Relaxed surfaces of Ca13Au7 (R-3)

Miller indices refer to the conventional cell with roughly a = 15.2 Å, c = 10.3 Å. A slab's termination, or an adsorbate's site, needn't be the most stable one. Unless it was free, the lattice is the bulk crystal's, which may come from another functional.

A (11-20) slab with H added as an adsorbate (7 Au, 13 Ca and 1 H atoms), relaxed in r2SCAN with the first 13 atoms held:
21
Lattice="9.334 0 0 3.7652 9.5528 0 0 0 23.0401" pbc="T T F"
Ca 5.519 5.154 6.556
Ca 9.206 3.712 7.503
Au 6.448 2.81 7.92
Ca 8.273 7.733 7.999
Au 5.418 7.282 8.495
Ca 3.641 2.157 8.62
Ca 2.835 6.142 9.208
Ca 7.476 0.626 9.613
Au 9.358 5.615 9.618
Au 4.667 0 10.27
Ca 6.55 4.776 10.27
Au 3.742 3.938 10.922
Ca 5.623 8.927 10.928
Ca 10.244 3.359 11.318
Ca 9.586 7.401 11.935
Au 7.963 1.74 12.298
Ca 4.969 1.878 12.556
Au 6.776 6.663 12.581
Ca 4.148 5.519 13.229
Ca 7.522 4.169 13.892
H 5.319 3.696 14.157

A (11-20) slab with H added as an adsorbate (7 Au, 13 Ca and 1 H atoms), relaxed in r2SCAN with the first 13 atoms held:
21
Lattice="9.334 0 0 3.7652 9.5528 0 0 0 23.0401" pbc="T T F"
Ca 5.519 5.154 6.556
Ca 9.206 3.712 7.503
Au 6.448 2.81 7.92
Ca 8.273 7.733 7.999
Au 5.418 7.282 8.495
Ca 3.641 2.157 8.62
Ca 2.835 6.142 9.208
Ca 7.476 0.626 9.613
Au 9.358 5.615 9.618
Au 4.667 0 10.27
Ca 6.55 4.776 10.27
Au 3.742 3.938 10.922
Ca 5.623 8.927 10.928
Ca 10.233 3.348 11.285
Au 7.59 2.33 12
Ca 9.557 7.385 12.04
Ca 4.754 1.803 12.55
Au 6.651 6.749 12.563
Ca 3.771 5.982 13.012
H 11.227 6.981 13.432
Ca 7.405 4.396 13.979

A (11-20) slab with H added as an adsorbate (7 Au, 13 Ca and 1 H atoms), relaxed in r2SCAN with the first 13 atoms held:
21
Lattice="9.334 0 0 3.7652 9.5528 0 0 0 23.0401" pbc="T T F"
Ca 5.519 5.154 6.556
Ca 9.206 3.712 7.503
Au 6.448 2.81 7.92
Ca 8.273 7.733 7.999
Au 5.418 7.282 8.495
Ca 3.641 2.157 8.62
Ca 2.835 6.142 9.208
Ca 7.476 0.626 9.613
Au 9.358 5.615 9.618
Au 4.667 0 10.27
Ca 6.55 4.776 10.27
Au 3.742 3.938 10.922
Ca 5.623 8.927 10.928
H 9.403 1.014 11.164
Ca 10.23 3.267 11.247
Ca 9.459 7.4 11.914
Au 7.838 1.902 12.229
Ca 4.906 1.832 12.517
Au 6.684 6.688 12.596
Ca 3.923 5.776 13.068
Ca 7.556 4.25 13.884

A (11-20) slab with CO added as an adsorbate (7 Au, 1 C, 13 Ca and 1 O atoms), relaxed in r2SCAN with the first 13 atoms held:
22
Lattice="9.334 0 0 3.7652 9.5528 0 0 0 23.0401" pbc="T T F"
Ca 5.519 5.154 6.556
Ca 9.206 3.712 7.503
Au 6.448 2.81 7.92
Ca 8.273 7.733 7.999
Au 5.418 7.282 8.495
Ca 3.641 2.157 8.62
Ca 2.835 6.142 9.208
Ca 7.476 0.626 9.613
Au 9.358 5.615 9.618
Au 4.667 0 10.27
Ca 6.55 4.776 10.27
Au 3.742 3.938 10.922
Ca 5.623 8.927 10.928
O 12.168 8.315 10.361
Ca 10.285 3.377 11.269
C 3.523 7.54 11.273
Au 7.557 7.007 11.848
Ca 10.46 7.642 11.817
Au 7.599 2.469 11.994
Ca 4.817 1.825 12.527
Ca 4.378 6.15 12.803
Ca 7.901 4.823 13.7

A (11-20) slab with CO added as an adsorbate (7 Au, 1 C, 13 Ca and 1 O atoms), relaxed in r2SCAN with the first 13 atoms held:
22
Lattice="9.334 0 0 3.7652 9.5528 0 0 0 23.0401" pbc="T T F"
Ca 5.519 5.154 6.556
Ca 9.206 3.712 7.503
Au 6.448 2.81 7.92
Ca 8.273 7.733 7.999
Au 5.418 7.282 8.495
Ca 3.641 2.157 8.62
Ca 2.835 6.142 9.208
Ca 7.476 0.626 9.613
Au 9.358 5.615 9.618
Au 4.667 0 10.27
Ca 6.55 4.776 10.27
Au 3.742 3.938 10.922
Ca 5.623 8.927 10.928
Ca 10.267 3.631 11.681
Au 7.61 2.354 11.976
Ca 9.48 7.354 12.037
Ca 4.799 1.808 12.534
Au 6.58 6.768 12.583
Ca 3.726 5.931 12.998
O 10.844 5.696 13.163
C 9.653 5.286 13.512
Ca 7.586 4.478 14.004

A (11-20) slab (7 Au and 13 Ca atoms), relaxed in r2SCAN with the first 13 atoms held:
20
Lattice="9.334 0 0 3.7652 9.5528 0 0 0 23.0401" pbc="T T F"
Ca 5.519 5.154 6.556
Ca 9.206 3.712 7.503
Au 6.448 2.81 7.92
Ca 8.273 7.733 7.999
Au 5.418 7.282 8.495
Ca 3.641 2.157 8.62
Ca 2.835 6.142 9.208
Ca 7.476 0.626 9.613
Au 9.358 5.615 9.618
Au 4.667 0 10.27
Ca 6.55 4.776 10.27
Au 3.742 3.938 10.922
Ca 5.623 8.927 10.928
Ca 10.264 3.41 11.344
Ca 9.454 7.398 11.927
Au 7.663 2.299 12.031
Ca 4.819 1.81 12.55
Au 6.65 6.753 12.633
Ca 3.9 5.837 13.04
Ca 7.582 4.404 13.995
